Relaxed crystal structures

Cs2SnAs2S6 (P-3m1), relaxed in r2SCAN+rVV10:
{"group": "P-3m1", "cell": {"a": 6.781, "c": 7.789}, "sites": [["Cs", "2d", "1/3", "2/3", 0.3915], ["Sn", "1a", 0, 0, 0], ["As", "2d", "1/3", "2/3", 0.9299], ["S", "6i", 0.1676, 0.8324, 0.7856]]}

Cu2SnS3 (Imm2), relaxed in r2SCAN+rVV10:
{"group": "Imm2", "cell": {"a": 3.861, "b": 11.445, "c": 5.354}, "sites": [["Sn", "2a", 0, 0, 0], ["Cu", "4d", 0, 0.3291, 0.0296], ["S", "2b", 0, 0.5, 0.7984], ["S", "4d", 0, 0.1766, 0.7555]]}

Cu2SnS3 (C222), relaxed in r2SCAN+rVV10:
{"group": "C222", "cell": {"a": 5.406, "b": 16.23, "c": 5.399}, "sites": [["Cu", "2a", 0, 0, 0], ["Cu", "2c", 0.5, 0, 0.5], ["Cu", "4h", 0, 0.1638, 0.5], ["Sn", "4g", 0, 0.3433, 0], ["S", "8l", 0.2349, 0.0777, 0.2662], ["S", "4k", 0.25, 0.25, 0.7268]]}

Cu2SnS3 (P1), relaxed in r2SCAN+rVV10:
{"group": "P1", "cell": {"a": 6.617, "b": 5.401, "c": 11.487, "alpha": 90.03, "beta": 106.77, "gamma": 65.88}, "sites": [["Sn", "1a", 0, 0, 0], ["Sn", "1a", 0.3719, 0.3062, 0.2439], ["Sn", "1a", 0.3578, 0.3046, 0.587], ["Cu", "1a", 0.6922, 0.6652, 0.1277], ["Cu", "1a", 0.0205, -0.012, 0.356], ["Cu", "1a", 0.6975, 0.6591, 0.4663], ["Cu", "1a", 0.0183, -0.0056, 0.6818], ["Cu", "1a", 0.6859, 0.6542, 0.7923], ["Cu", "1a", 0.354, 0.3201, 0.8997], ["S", "1a", 1.0054, 0.2414, 0.189], ["S", "1a", 0.7115, 0.876, 0.2998], ["S", "1a", 0.3598, 0.5939, 0.4111], ["S", "1a", 1.0042, 0.2375, 0.5143], ["S", "1a", 0.7081, 0.8842, 0.6326], ["S", "1a", 0.3512, 0.5931, 0.7475], ["S", "1a", 0.0214, 0.2573, 0.8381], ["S", "1a", 0.6665, 0.8996, 0.9562], ["S", "1a", 0.3729, 0.565, 0.0651]]}

Cu2SnS3 (C2), relaxed in r2SCAN+rVV10:
{"group": "C2", "cell": {"a": 12.131, "b": 5.407, "c": 11.471, "beta": 108.87}, "sites": [["Sn", "2a", 0, 0, 0], ["Cu", "4c", 0.3341, 0.0074, 0.1053], ["Cu", "4c", 0.6632, -0.006, 0.2105], ["Cu", "4c", -0.0023, 0.0018, 0.3253], ["Sn", "4c", 0.3309, 0.018, 0.431], ["S", "4c", 0.6757, 0.2495, 0.0591], ["S", "4c", -0.002, 0.2648, 0.1715], ["S", "4c", 0.3327, 0.2717, 0.2609], ["S", "4c", 0.6566, 0.2425, 0.373], ["S", "2b", 0, 0.2229, 0.5]]}
